Relaxed structures from a DFT study of S on N's site at the I2 stacking fault on (0001) in AlN (P63mc)

They can include metastable forms and reference structures, such as a clean host or a free molecule. Learned potentials proposed many of the starting structures, and made any amorphous part.

A guest at one site (Al120N119S, charge +1), relaxed in r2SCAN:
240
Lattice="9.3213 -5.3817 0 0 10.7633 0 -1.5536 -0.8969 24.9637" pbc="T T T"
N 4.661 -2.691 1.864
N 7.77 -2.691 1.871
N 0.001 0 1.875
N 3.106 -0.001 1.871
N 6.215 0 1.865
N 1.552 2.69 1.871
N 4.661 2.691 1.864
N 7.768 2.693 1.871
N 0 5.382 1.864
N 3.108 5.382 1.865
N 6.216 5.381 1.871
N 1.554 8.075 1.871
Al 6.213 -3.587 2.452
Al 1.553 -0.896 2.462
Al 4.663 -0.898 2.452
Al 7.769 -0.895 2.452
Al 0.001 1.793 2.462
Al 3.109 1.795 2.452
Al 6.213 1.793 2.452
Al 1.554 4.487 2.452
Al 4.659 4.484 2.452
Al 7.769 4.486 2.462
Al 0.001 7.174 2.452
Al 3.11 7.175 2.452
N 6.212 -3.586 4.348
N 4.664 -0.898 4.349
N 7.768 -0.893 4.349
N 3.111 1.796 4.348
N 6.212 1.792 4.349
N 1.554 4.488 4.349
N 4.658 4.483 4.349
N 0.001 7.172 4.348
N 3.111 7.174 4.349
N 1.552 -0.896 4.369
N 0.001 1.792 4.369
N 7.77 4.486 4.369
Al 4.66 -2.69 4.938
Al 7.76 -2.684 4.929
Al 3.117 0.005 4.929
Al 6.215 0 4.937
Al 1.563 2.697 4.929
Al 4.663 2.692 4.938
Al 7.767 2.68 4.929
Al 0.001 5.38 4.938
Al 3.108 5.382 4.937
Al 6.205 5.386 4.929
Al 1.555 8.062 4.929
Al 0.001 0 4.954
N 4.66 -2.69 6.84
N 7.755 -2.68 6.825
N 3.124 0.006 6.825
N 6.215 0 6.838
N 1.568 2.702 6.825
N 4.663 2.692 6.84
N 7.766 2.674 6.825
N 0.001 5.38 6.84
N 3.108 5.382 6.838
N 6.199 5.388 6.825
N 1.557 8.056 6.825
N 0.001 0 6.895
Al 6.211 -3.586 7.423
Al 1.599 -0.922 7.377
Al 4.668 -0.898 7.426
Al 7.766 -0.89 7.426
Al 0.001 1.845 7.377
Al 3.111 1.796 7.423
Al 6.21 1.789 7.426
Al 1.557 4.492 7.426
Al 4.654 4.484 7.426
Al 7.724 4.459 7.377
Al 0.001 7.172 7.423
Al 3.112 7.17 7.426
N 6.218 -3.589 9.33
N 1.593 -0.919 9.277
N 4.666 -0.899 9.329
N 7.768 -0.892 9.329
N 0.001 1.839 9.277
N 3.105 1.792 9.33
N 6.21 1.791 9.329
N 1.554 4.49 9.329
N 4.657 4.482 9.329
N 7.73 4.463 9.277
N 0.001 7.179 9.33
N 3.112 7.173 9.329
Al 0.001 0 9.512
Al 4.662 -2.691 9.92
Al 7.762 -2.681 9.915
Al 3.12 0.001 9.915
Al 6.215 0 9.917
Al 1.561 2.701 9.915
Al 4.661 2.691 9.92
Al 7.763 2.68 9.915
Al 0.001 5.383 9.92
Al 3.108 5.382 9.917
Al 6.203 5.383 9.915
Al 1.559 8.062 9.915
N 4.656 -2.688 11.838
N 7.74 -2.645 11.84
S 0 0 11.779
N 3.161 0.002 11.84
N 6.215 0 11.831
N 7.744 2.644 11.84
N 1.583 2.736 11.84
N 4.666 2.694 11.838
N 0.001 5.376 11.838
N 3.108 5.382 11.831
N 6.161 5.384 11.84
N 1.579 8.025 11.84
Al 7.528 -4.346 12.547
Al 3.111 -1.796 12.457
Al 6.184 -1.763 12.454
Al 4.704 0.908 12.454
Al 7.757 0.855 12.454
Al 1.794 1.036 12.547
Al 0.001 3.592 12.457
Al 3.139 3.619 12.454
Al 6.211 3.586 12.457
Al 1.566 6.236 12.454
Al 4.619 6.29 12.454
Al 0.001 8.692 12.547
N 7.74 -4.468 14.398
N 3.103 -1.791 14.359
N 6.205 -1.791 14.362
N 1.582 0.913 14.398
N 4.669 0.904 14.362
N 7.771 0.887 14.362
N 0 3.583 14.359
N 3.117 3.591 14.362
N 6.219 3.59 14.359
N 1.551 6.269 14.362
N 4.653 6.286 14.362
N 0 8.937 14.398
Al 6.183 -3.57 15.016
Al 1.56 -0.9 14.985
Al 4.656 -0.89 14.981
Al 7.764 -0.905 14.981
Al 0 1.801 14.985
Al 3.139 1.812 15.016
Al 6.223 1.795 14.981
Al 1.558 4.477 14.981
Al 4.666 4.492 14.981
Al 7.762 4.481 14.985
Al 0 7.14 15.016
Al 3.099 7.176 14.981
N 6.206 -3.583 16.889
N 1.553 -0.896 16.87
N 4.658 -0.894 16.87
N 7.766 -0.9 16.87
N 0 1.793 16.87
N 3.116 1.799 16.889
N 6.218 1.795 16.87
N 1.555 4.481 16.87
N 4.663 4.488 16.87
N 7.769 4.485 16.87
N 0 7.166 16.889
N 3.103 7.176 16.87
Al 7.767 -4.484 17.476
Al 3.106 -1.793 17.476
Al 6.211 -1.788 17.483
Al 1.555 0.898 17.476
Al 4.667 0.897 17.483
Al 7.765 0.892 17.482
Al 0 3.587 17.476
Al 3.111 3.593 17.483
Al 6.215 3.589 17.476
Al 1.557 6.273 17.483
Al 4.655 6.279 17.482
Al 0 8.968 17.476
N 7.768 -4.485 19.364
N 3.107 -1.794 19.365
N 6.214 -1.792 19.369
N 1.554 0.897 19.364
N 4.663 0.897 19.369
N 7.766 0.895 19.369
N 0 3.588 19.365
N 3.108 3.59 19.369
N 6.214 3.588 19.365
N 1.555 6.277 19.369
N 4.659 6.278 19.369
N 0 8.969 19.364
Al 6.214 -3.588 19.965
Al 1.553 -0.897 19.965
Al 4.66 -0.897 19.968
Al 7.768 -0.897 19.969
Al 0 1.794 19.965
Al 3.108 1.794 19.965
Al 6.215 1.795 19.969
Al 1.553 4.484 19.968
Al 4.662 4.485 19.969
Al 7.768 4.485 19.965
Al 0 7.175 19.965
Al 3.107 7.176 19.969
N 6.215 -3.588 21.856
N 1.553 -0.897 21.856
N 4.66 -0.897 21.858
N 7.768 -0.897 21.859
N 0 1.794 21.856
N 3.107 1.794 21.856
N 6.215 1.795 21.858
N 1.553 4.484 21.858
N 4.662 4.485 21.858
N 7.768 4.485 21.856
N 0 7.176 21.856
N 3.107 7.176 21.859
Al 7.768 -4.485 22.452
Al 3.106 -1.793 22.453
Al 6.214 -1.795 22.452
Al 1.553 0.897 22.452
Al 4.661 0.898 22.452
Al 7.768 0.898 22.453
Al 0 3.587 22.453
Al 3.108 3.588 22.452
Al 6.215 3.588 22.454
Al 1.553 6.279 22.452
Al 4.661 6.279 22.453
Al 0 8.97 22.452
N 7.768 -4.485 24.346
N 3.106 -1.793 24.345
N 6.214 -1.795 24.345
N 1.553 0.897 24.346
N 4.662 0.898 24.345
N 7.768 0.898 24.347
N 0 3.587 24.345
N 3.108 3.588 24.345
N 6.216 3.589 24.347
N 1.553 6.279 24.345
N 4.662 6.278 24.347
N 0 8.97 24.346
Al 6.216 -3.588 24.938
Al 1.553 -0.897 24.938
Al 4.661 -0.897 24.934
Al 7.768 -0.897 24.934
Al -0.001 1.793 24.938
Al 3.108 1.794 24.934
Al 6.215 1.795 24.938
Al 1.554 4.485 24.934
Al 4.662 4.484 24.938
Al 0 7.177 24.938
Al 3.107 7.176 24.934
Al -1.553 9.867 24.94

A guest at one site (Al120N119S, charge +1), relaxed in r2SCAN:
240
Lattice="9.3213 -5.3817 0 0 10.7633 0 -1.5536 -0.8969 24.9637" pbc="T T T"
N 4.662 -2.69 1.872
N 7.769 -2.691 1.872
N 0.001 0 1.873
N 3.108 0 1.873
N 6.215 0 1.871
N 1.554 2.691 1.873
N 4.661 2.691 1.871
N 7.768 2.691 1.872
N 0.001 5.382 1.872
N 3.108 5.382 1.871
N 6.215 5.382 1.872
N 1.554 8.074 1.872
Al 6.215 -3.588 2.462
Al 1.554 -0.897 2.464
Al 4.662 -0.897 2.464
Al 7.769 -0.897 2.462
Al 0.001 1.794 2.464
Al 3.108 1.794 2.464
Al 6.215 1.794 2.462
Al 1.554 4.485 2.464
Al 4.661 4.485 2.462
Al 7.768 4.485 2.463
Al 0.001 7.176 2.462
Al 3.108 7.176 2.462
N 6.215 -3.588 4.356
N 1.554 -0.897 4.36
N 4.662 -0.897 4.359
N 7.769 -0.897 4.356
N 0.001 1.794 4.36
N 3.108 1.794 4.36
N 6.214 1.794 4.356
N 1.554 4.486 4.359
N 4.661 4.485 4.356
N 7.768 4.485 4.359
N 0.001 7.176 4.356
N 3.108 7.176 4.356
Al 4.662 -2.693 4.943
Al 7.767 -2.69 4.944
Al 0 0 4.944
Al 3.109 0 4.944
Al 6.217 0.001 4.943
Al 1.554 2.692 4.944
Al 4.663 2.692 4.944
Al 7.768 2.689 4.943
Al -0.001 5.383 4.943
Al 3.109 5.383 4.943
Al 6.213 5.382 4.943
Al 1.554 8.071 4.944
N 4.663 -2.695 6.839
N 7.767 -2.689 6.842
N -0.002 -0.002 6.845
N 3.111 -0.001 6.845
N 6.219 0.001 6.839
N 1.554 2.695 6.845
N 4.663 2.692 6.842
N 7.767 2.687 6.839
N -0.002 5.386 6.839
N 3.11 5.386 6.839
N 6.21 5.382 6.839
N 1.554 8.071 6.842
Al 6.215 -3.59 7.428
Al 1.554 -0.9 7.418
Al 4.671 -0.902 7.414
Al 7.771 -0.896 7.428
Al -0.002 1.796 7.418
Al 3.111 1.796 7.418
Al 6.214 1.792 7.428
Al 1.554 4.497 7.414
Al 4.659 4.486 7.428
Al 7.758 4.479 7.414
Al -0.001 7.177 7.428
Al 3.109 7.177 7.428
N 6.219 -3.592 9.331
N 1.554 -0.896 9.321
N 4.682 -0.908 9.311
N 7.775 -0.898 9.331
N 0.001 1.794 9.321
N 3.107 1.794 9.321
N 6.211 1.789 9.331
N 1.554 4.509 9.311
N 4.655 4.484 9.331
N 7.748 4.473 9.311
N -0.002 7.182 9.331
N 3.11 7.182 9.331
Al 4.669 -2.694 9.914
Al 7.769 -2.691 9.916
Al -0.027 -0.016 9.858
Al 3.136 -0.016 9.858
Al 6.221 -0.004 9.914
Al 1.554 2.724 9.858
Al 4.66 2.691 9.916
Al 7.761 2.688 9.914
Al 0.001 5.39 9.914
Al 3.107 5.39 9.914
Al 6.208 5.378 9.914
Al 1.554 8.074 9.916
N 4.667 -2.691 11.832
N 7.772 -2.692 11.837
N -0.028 -0.016 11.778
N 3.137 -0.016 11.778
N 6.219 -0.004 11.832
N 1.554 2.725 11.778
N 4.658 2.69 11.837
N 7.762 2.691 11.832
N 0.003 5.388 11.832
N 3.105 5.388 11.832
N 6.211 5.377 11.832
N 1.554 8.077 11.837
Al 1.554 0.897 12.099
Al 7.757 -4.484 12.427
Al 3.113 -1.803 12.427
Al 6.216 -1.794 12.439
Al 4.672 0.898 12.427
Al 7.768 0.897 12.429
Al -0.005 3.598 12.427
Al 3.114 3.598 12.427
Al 6.213 3.587 12.439
Al 1.554 6.281 12.439
Al 4.661 6.279 12.429
Al -0.005 8.96 12.427
S 1.554 0.897 14.325
N 7.768 0.897 14.341
N 4.661 6.279 14.341
N 7.715 -4.483 14.353
N 3.134 -1.84 14.353
N 6.21 -1.791 14.358
N 4.715 0.898 14.353
N -0.027 3.634 14.353
N 3.135 3.634 14.353
N 6.22 3.591 14.358
N 1.554 6.273 14.358
N -0.025 8.923 14.353
Al 6.171 -3.579 14.967
Al 4.663 -0.898 14.977
Al 7.739 -0.862 14.967
Al 6.259 1.802 14.967
Al 1.554 4.487 14.977
Al 4.69 4.519 14.967
Al 7.767 4.484 14.977
Al -0.015 7.134 14.967
Al 3.123 7.134 14.967
Al 1.554 -1.186 15.063
Al -0.25 1.939 15.063
Al 3.358 1.939 15.063
N 6.21 -3.586 16.863
N 1.554 -0.93 16.902
N 4.659 -0.895 16.871
N 7.765 -0.893 16.863
N -0.028 1.811 16.902
N 3.136 1.811 16.902
N 6.22 1.796 16.863
N 1.554 4.482 16.871
N 4.665 4.489 16.863
N 7.771 4.487 16.871
N -0.001 7.171 16.863
N 3.109 7.171 16.863
Al 7.748 -4.492 17.498
Al 3.125 -1.808 17.498
Al 6.215 -1.794 17.474
Al 1.554 0.897 17.459
Al 4.682 0.889 17.498
Al 7.768 0.897 17.478
Al -0.003 3.61 17.498
Al 3.111 3.61 17.498
Al 6.215 3.588 17.474
Al 1.554 6.279 17.474
Al 4.661 6.279 17.478
Al -0.017 8.956 17.498
N 1.554 0.897 19.349
N 7.763 -4.487 19.376
N 3.113 -1.797 19.376
N 6.216 -1.794 19.363
N 4.667 0.894 19.376
N 7.769 0.897 19.365
N 0.001 3.594 19.376
N 3.108 3.594 19.376
N 6.214 3.587 19.363
N 1.554 6.28 19.363
N 4.661 6.279 19.365
N -0.004 8.967 19.376
Al 6.212 -3.586 19.975
Al 1.554 -0.896 19.967
Al 4.666 -0.899 19.978
Al 7.765 -0.895 19.975
Al 0.001 1.794 19.967
Al 3.108 1.794 19.967
Al 6.218 1.796 19.975
Al 1.554 4.49 19.978
Al 4.665 4.487 19.975
Al 7.764 4.483 19.978
Al 0.001 7.172 19.975
Al 3.108 7.172 19.975
N 6.214 -3.586 21.861
N 1.554 -0.895 21.855
N 4.663 -0.897 21.862
N 7.767 -0.896 21.86
N 0.002 1.794 21.855
N 3.107 1.794 21.855
N 6.216 1.795 21.861
N 1.554 4.486 21.862
N 4.663 4.485 21.861
N 7.767 4.484 21.862
N 0.001 7.174 21.861
N 3.108 7.174 21.86
Al 7.769 -4.484 22.458
Al 3.107 -1.794 22.458
Al 6.215 -1.794 22.463
Al 1.554 0.897 22.458
Al 4.661 0.898 22.458
Al 7.769 0.897 22.461
Al 0 3.587 22.458
Al 3.108 3.587 22.458
Al 6.215 3.588 22.463
Al 1.554 6.279 22.463
Al 4.661 6.279 22.461
Al 0.001 8.97 22.458
N 7.769 -4.484 24.348
N 3.107 -1.793 24.347
N 1.554 0.897 24.347
N 4.661 0.898 24.347
N 7.769 0.897 24.35
N 0.001 3.587 24.347
N 3.108 3.587 24.347
N 4.662 6.279 24.35
N 0.001 8.97 24.348
N 6.215 -1.794 24.35
N 6.215 3.588 24.35
N 1.554 6.279 24.35
Al 3.108 -3.587 24.944
Al 6.216 -3.588 24.944
Al -1.552 -0.896 24.944
Al 1.554 -0.897 24.944
Al 4.661 -0.897 24.943
Al 0.001 1.794 24.944
Al 3.108 1.794 24.943
Al 6.215 1.794 24.944
Al -1.552 4.485 24.944
Al 1.554 4.484 24.943
Al 4.661 4.485 24.944
Al 0.001 7.177 24.944

A guest at one site (Al120N119S, charge +1), relaxed in r2SCAN:
240
Lattice="9.3213 -5.3817 0 0 10.7633 0 -1.5536 -0.8969 24.9637" pbc="T T T"
N 4.661 -2.695 1.857
N 7.765 -2.689 1.857
N -0.003 -0.002 1.855
N 3.108 0.001 1.875
N 6.218 -0.002 1.855
N 1.555 2.69 1.875
N 4.66 2.69 1.875
N 7.771 2.692 1.857
N -0.003 5.383 1.857
N 3.108 5.385 1.855
N 6.218 5.383 1.857
N 1.554 8.068 1.857
Al 6.215 -3.588 2.446
Al 1.545 -0.904 2.436
Al 4.67 -0.904 2.437
Al 7.769 -0.898 2.447
Al -0.009 1.789 2.436
Al 6.225 1.789 2.436
Al 1.553 4.495 2.437
Al 4.662 4.495 2.436
Al 7.768 4.484 2.447
Al 0 7.175 2.446
Al 3.108 7.175 2.447
Al 3.108 1.793 2.458
N 6.214 -3.588 4.346
N 1.54 -0.909 4.333
N 4.675 -0.909 4.333
N 7.768 -0.898 4.349
N -0.016 1.787 4.333
N 6.231 1.787 4.333
N 1.551 4.501 4.333
N 4.664 4.502 4.333
N 7.768 4.484 4.349
N 0 7.175 4.346
N 3.107 7.175 4.349
N 3.107 1.793 4.393
Al 4.663 -2.699 4.934
Al 7.761 -2.69 4.934
Al -0.001 -0.002 4.934
Al 3.107 -0.049 4.881
Al 6.216 -0.002 4.934
Al 1.512 2.714 4.881
Al 4.702 2.714 4.881
Al 7.775 2.692 4.934
Al -0.005 5.386 4.934
Al 3.107 5.383 4.934
Al 6.219 5.386 4.934
Al 1.552 8.065 4.934
N 4.659 -2.699 6.836
N 7.762 -2.687 6.836
N 0.009 0.004 6.844
N 3.107 -0.043 6.777
N 6.205 0.004 6.844
N 1.517 2.711 6.777
N 4.697 2.711 6.777
N 7.774 2.695 6.836
N -0.007 5.384 6.836
N 3.107 5.371 6.844
N 6.221 5.384 6.836
N 1.555 8.064 6.836
Al 3.107 1.793 7.03
Al 6.214 -3.589 7.424
Al 1.555 -0.909 7.422
Al 4.659 -0.909 7.422
Al 7.763 -0.895 7.428
Al -0.009 1.8 7.422
Al 6.223 1.8 7.422
Al 1.543 4.489 7.422
Al 4.671 4.489 7.422
Al 7.773 4.487 7.428
Al 0 7.175 7.424
Al 3.107 7.169 7.428
N 6.214 -3.589 9.326
N 1.536 -0.946 9.335
N 4.678 -0.946 9.335
N 7.758 -0.892 9.333
N -0.051 1.802 9.335
S 3.107 1.793 9.292
N 6.265 1.802 9.335
N 1.52 4.523 9.335
N 4.694 4.523 9.335
N 7.777 4.49 9.333
N 0 7.175 9.326
N 3.107 7.164 9.333
Al 4.67 -2.736 9.938
Al 7.725 -2.678 9.938
Al 0.002 0.001 9.936
Al 6.212 0.001 9.936
Al 7.811 2.704 9.938
Al -0.034 5.411 9.938
Al 3.107 5.378 9.936
Al 6.248 5.411 9.938
Al 1.544 8.027 9.937
Al 3.107 -0.279 10.045
Al 1.312 2.829 10.045
Al 4.902 2.829 10.045
N 4.658 -2.703 11.847
N 7.76 -2.683 11.847
N 0.007 0.003 11.841
N 6.208 0.003 11.841
N 7.776 2.698 11.847
N -0.011 5.384 11.847
N 3.107 5.373 11.841
N 6.225 5.384 11.847
N 1.557 8.061 11.847
N 3.107 -0.035 11.893
N 1.524 2.707 11.893
N 4.69 2.707 11.893
Al 7.775 -4.478 12.465
Al 3.107 -1.833 12.506
Al 6.205 -1.792 12.465
Al 1.547 0.892 12.478
Al 4.668 0.892 12.478
Al 7.761 0.903 12.465
Al -0.033 3.606 12.506
Al 3.107 3.595 12.478
Al 6.248 3.606 12.506
Al 1.551 6.268 12.465
Al 4.664 6.268 12.465
Al 0.01 8.971 12.465
N 7.772 -4.483 14.365
N 3.108 -1.806 14.388
N 6.21 -1.793 14.365
N 1.555 0.896 14.373
N 4.661 0.896 14.373
N 7.764 0.899 14.365
N -0.009 3.593 14.388
N 3.108 3.586 14.373
N 6.225 3.593 14.388
N 1.554 6.273 14.365
N 4.662 6.273 14.365
N 0.005 8.971 14.365
Al 6.215 -3.589 14.98
Al 1.555 -0.899 14.989
Al 4.661 -0.899 14.989
Al 7.758 -0.892 14.991
Al 0 1.794 14.989
Al 3.108 1.793 14.989
Al 6.215 1.794 14.989
Al 1.553 4.484 14.989
Al 4.662 4.484 14.989
Al 7.778 4.49 14.991
Al 0.001 7.175 14.98
Al 3.108 7.163 14.991
N 6.215 -3.589 16.87
N 1.555 -0.898 16.875
N 4.661 -0.898 16.875
N 7.765 -0.896 16.877
N 0.001 1.793 16.875
N 3.108 1.793 16.875
N 6.215 1.793 16.876
N 1.554 4.484 16.875
N 4.662 4.484 16.876
N 7.772 4.486 16.877
N 0.001 7.175 16.87
N 3.108 7.171 16.877
Al 7.769 -4.484 17.475
Al 3.108 -1.796 17.473
Al 6.214 -1.795 17.475
Al 1.554 0.896 17.476
Al 4.661 0.896 17.475
Al 7.769 0.898 17.475
Al -0.001 3.588 17.473
Al 3.108 3.587 17.475
Al 6.217 3.588 17.473
Al 1.553 6.277 17.475
Al 4.663 6.277 17.475
Al 0.002 8.968 17.475
N 7.769 -4.485 19.365
N 3.108 -1.795 19.364
N 6.215 -1.795 19.365
N 1.555 0.896 19.365
N 4.661 0.896 19.365
N 7.769 0.897 19.365
N 0.001 3.587 19.364
N 3.108 3.587 19.365
N 6.216 3.587 19.364
N 1.554 6.278 19.365
N 4.662 6.278 19.365
N 0.002 8.968 19.365
Al 6.216 -3.589 19.961
Al 1.555 -0.898 19.961
Al 4.661 -0.898 19.96
Al 7.769 -0.898 19.959
Al 0.001 1.793 19.961
Al 3.108 1.793 19.961
Al 6.215 1.793 19.96
Al 1.554 4.483 19.96
Al 4.662 4.484 19.96
Al 7.77 4.484 19.96
Al 0.001 7.175 19.961
Al 3.108 7.175 19.959
N 6.216 -3.589 21.853
N 1.555 -0.897 21.854
N 4.661 -0.897 21.854
N 7.769 -0.898 21.852
N 0.002 1.793 21.854
N 3.107 1.793 21.855
N 6.215 1.793 21.852
N 1.554 4.483 21.854
N 4.661 4.484 21.852
N 7.77 4.485 21.854
N 0.001 7.176 21.853
N 3.108 7.176 21.852
Al 7.77 -4.485 22.445
Al 3.107 -1.794 22.445
Al 6.215 -1.795 22.442
Al 1.555 0.896 22.447
Al 4.661 0.897 22.445
Al 7.769 0.896 22.442
Al 0.001 3.586 22.445
Al 3.108 3.586 22.445
Al 6.215 3.587 22.442
Al 1.555 6.278 22.442
Al 4.662 6.278 22.442
Al 0.002 8.969 22.445
N 7.77 -4.484 24.342
N 3.106 -1.794 24.342
N 6.215 -1.794 24.336
N 1.554 0.896 24.346
N 4.66 0.898 24.342
N 7.769 0.896 24.336
N 0 3.586 24.342
N 3.108 3.586 24.342
N 6.215 3.587 24.336
N 1.554 6.278 24.336
N 4.661 6.278 24.336
N 0.002 8.969 24.342
Al 6.213 -3.587 24.924
Al 1.554 -0.897 24.933
Al 4.663 -0.898 24.923
Al 7.766 -0.897 24.924
Al 0.001 1.793 24.933
Al 3.107 1.793 24.932
Al 6.217 1.795 24.924
Al 1.554 4.486 24.923
Al 4.664 4.485 24.924
Al 7.767 4.483 24.923
Al 0.001 7.173 24.924
Al 3.108 7.173 24.924

A guest at one site (Al120N119S, charge +1), relaxed in r2SCAN:
240
Lattice="9.3213 -5.3817 0 0 10.7633 0 -1.5536 -0.8969 24.9637" pbc="T T T"
N 4.661 -2.691 1.878
N 7.768 -2.691 1.877
N 0 0 1.878
N 3.107 0 1.875
N 6.215 0 1.875
N 1.554 2.69 1.875
N 4.661 2.691 1.875
N 7.768 2.69 1.875
N 0 5.382 1.878
N 3.108 5.382 1.875
N 6.214 5.382 1.875
N 1.554 8.073 1.877
Al 6.214 -3.588 2.472
Al 1.554 -0.897 2.473
Al 4.661 -0.896 2.471
Al 7.768 -0.897 2.473
Al 0 1.794 2.473
Al 3.107 1.794 2.471
Al 6.214 1.794 2.471
Al 1.554 4.485 2.471
Al 4.661 4.485 2.471
Al 7.767 4.484 2.471
Al 0 7.176 2.472
Al 3.107 7.175 2.473
N 6.214 -3.588 4.362
N 1.553 -0.897 4.363
N 4.661 -0.897 4.363
N 7.768 -0.897 4.363
N 0 1.794 4.363
N 3.107 1.794 4.363
N 6.214 1.794 4.362
N 1.554 4.485 4.363
N 4.661 4.485 4.362
N 7.767 4.484 4.362
N 0 7.176 4.362
N 3.107 7.176 4.363
Al 4.661 -2.691 4.953
Al 7.767 -2.691 4.954
Al -0.001 -0.001 4.954
Al 3.107 0 4.953
Al 6.215 0 4.954
Al 1.553 2.691 4.953
Al 4.661 2.691 4.953
Al 7.768 2.69 4.954
Al 0 5.382 4.953
Al 3.107 5.382 4.954
Al 6.214 5.382 4.954
Al 1.553 8.072 4.954
N 4.662 -2.691 6.847
N 7.767 -2.692 6.847
N -0.002 -0.001 6.848
N 3.107 -0.001 6.847
N 6.216 -0.001 6.848
N 1.553 2.691 6.847
N 4.661 2.691 6.847
N 7.768 2.69 6.847
N 0.001 5.383 6.847
N 3.107 5.384 6.848
N 6.214 5.383 6.847
N 1.552 8.072 6.847
Al 6.214 -3.588 7.438
Al 1.552 -0.898 7.432
Al 4.662 -0.898 7.432
Al 7.771 -0.899 7.433
Al -0.001 1.793 7.432
Al 3.107 1.794 7.43
Al 6.215 1.793 7.433
Al 1.553 4.486 7.433
Al 4.661 4.486 7.433
Al 7.764 4.483 7.433
Al 0 7.175 7.438
Al 3.107 7.179 7.433
N 6.214 -3.588 9.337
N 1.551 -0.897 9.329
N 4.664 -0.897 9.329
N 7.776 -0.902 9.33
N -0.001 1.791 9.329
N 3.107 1.794 9.326
N 6.215 1.791 9.329
N 1.555 4.487 9.329
N 4.659 4.487 9.329
N 7.76 4.48 9.33
N 0 7.175 9.337
N 3.107 7.185 9.33
Al 4.662 -2.688 9.921
Al 7.77 -2.693 9.921
Al -0.009 -0.006 9.904
Al 3.107 -0.002 9.904
Al 6.224 -0.006 9.904
Al 1.552 2.692 9.904
Al 4.662 2.692 9.904
Al 7.765 2.688 9.921
Al 0.003 5.381 9.921
Al 3.107 5.393 9.904
Al 6.211 5.381 9.921
Al 1.553 8.076 9.921
N 4.662 -2.683 11.837
N 7.774 -2.696 11.837
N -0.02 -0.012 11.813
N 3.107 0.001 11.82
N 6.234 -0.012 11.813
N 1.555 2.69 11.82
N 4.66 2.69 11.82
N 7.762 2.686 11.837
N 0.007 5.379 11.837
N 3.107 5.405 11.813
N 6.207 5.379 11.837
N 1.552 8.08 11.837
Al 7.761 -4.49 12.431
Al 3.107 -1.79 12.434
Al 6.223 -1.797 12.431
Al 1.527 0.881 12.375
Al 4.688 0.881 12.375
Al 7.775 0.891 12.431
Al 0.004 3.585 12.434
Al 3.107 3.619 12.375
Al 6.211 3.585 12.434
Al 1.555 6.287 12.431
Al 4.659 6.287 12.431
Al -0.008 8.966 12.431
N 7.763 -4.492 14.348
N 6.223 -1.794 14.348
N 1.526 0.881 14.287
N 4.688 0.881 14.287
N 7.773 0.89 14.348
N 3.107 3.62 14.287
N 1.558 6.286 14.348
N 4.657 6.286 14.348
N -0.009 8.969 14.348
N 3.107 -1.784 14.358
N 0.009 3.582 14.358
N 6.205 3.582 14.358
Al 3.107 1.794 14.618
Al 6.214 -3.588 14.942
Al 1.543 -0.901 14.942
Al 4.671 -0.901 14.942
Al -0.009 1.787 14.942
Al 6.223 1.787 14.942
Al 1.555 4.496 14.942
Al 4.659 4.496 14.942
Al 0 7.175 14.942
Al 7.775 -0.901 14.954
Al 7.761 4.481 14.954
Al 3.107 7.183 14.954
N 6.214 -3.588 16.843
S 3.107 1.794 16.841
N 0 7.175 16.843
N 1.521 -0.937 16.855
N 4.694 -0.937 16.855
N 7.778 -0.903 16.86
N -0.051 1.785 16.855
N 6.265 1.785 16.855
N 1.535 4.533 16.855
N 4.679 4.533 16.855
N 7.758 4.479 16.86
N 3.107 7.187 16.86
Al 7.723 -4.496 17.457
Al 3.107 -1.789 17.463
Al 6.246 -1.827 17.457
Al 7.813 0.886 17.458
Al 0.004 3.585 17.463
Al 6.21 3.585 17.463
Al 1.54 6.323 17.457
Al 4.674 6.323 17.457
Al -0.032 8.936 17.457
Al 1.303 0.752 17.568
Al 4.912 0.752 17.568
Al 3.107 3.877 17.568
N 7.763 -4.486 19.355
N 3.107 -1.789 19.36
N 6.218 -1.797 19.355
N 1.525 0.881 19.402
N 4.689 0.881 19.402
N 7.773 0.895 19.355
N 0.005 3.585 19.36
N 3.107 3.62 19.402
N 6.21 3.585 19.36
N 1.553 6.284 19.355
N 4.662 6.284 19.355
N -0.004 8.966 19.355
Al 6.214 -3.588 19.97
Al 1.55 -0.921 19.993
Al 4.664 -0.921 19.993
Al 7.769 -0.898 19.965
Al -0.022 1.802 19.993
Al 3.107 1.794 19.96
Al 6.237 1.802 19.993
Al 1.535 4.5 19.993
Al 4.68 4.5 19.993
Al 7.767 4.484 19.965
Al 0 7.175 19.97
Al 3.107 7.177 19.965
N 3.107 1.794 21.846
N 6.214 -3.588 21.856
N 1.554 -0.904 21.87
N 4.661 -0.904 21.869
N 7.767 -0.896 21.854
N -0.006 1.797 21.869
N 6.22 1.797 21.869
N 1.548 4.488 21.869
N 4.667 4.488 21.869
N 7.769 4.485 21.854
N 0 7.176 21.856
N 3.107 7.174 21.854
Al 7.764 -4.487 22.467
Al 3.107 -1.799 22.472
Al 6.218 -1.796 22.467
Al 1.553 0.897 22.461
Al 4.661 0.897 22.461
Al 7.772 0.895 22.467
Al -0.005 3.59 22.472
Al 3.107 3.588 22.461
Al 6.219 3.59 22.471
Al 1.554 6.283 22.467
Al 4.661 6.283 22.467
Al -0.004 8.967 22.467
N 1.554 0.897 24.348
N 4.66 0.897 24.347
N 3.107 3.587 24.347
N 7.767 -4.486 24.352
N 3.107 -1.795 24.355
N 6.216 -1.794 24.352
N 7.769 0.896 24.352
N -0.001 3.588 24.355
N 6.216 3.589 24.355
N 1.554 6.281 24.352
N 4.66 6.281 24.352
N -0.002 8.969 24.352
Al 3.107 -3.588 24.955
Al 6.214 -3.588 24.954
Al -1.553 -0.897 24.955
Al 1.553 -0.897 24.95
Al 4.661 -0.897 24.95
Al 0 1.793 24.95
Al 3.107 1.794 24.95
Al 6.214 1.793 24.95
Al -1.554 4.485 24.955
Al 1.554 4.485 24.95
Al 4.66 4.485 24.95
Al 0 7.176 24.954
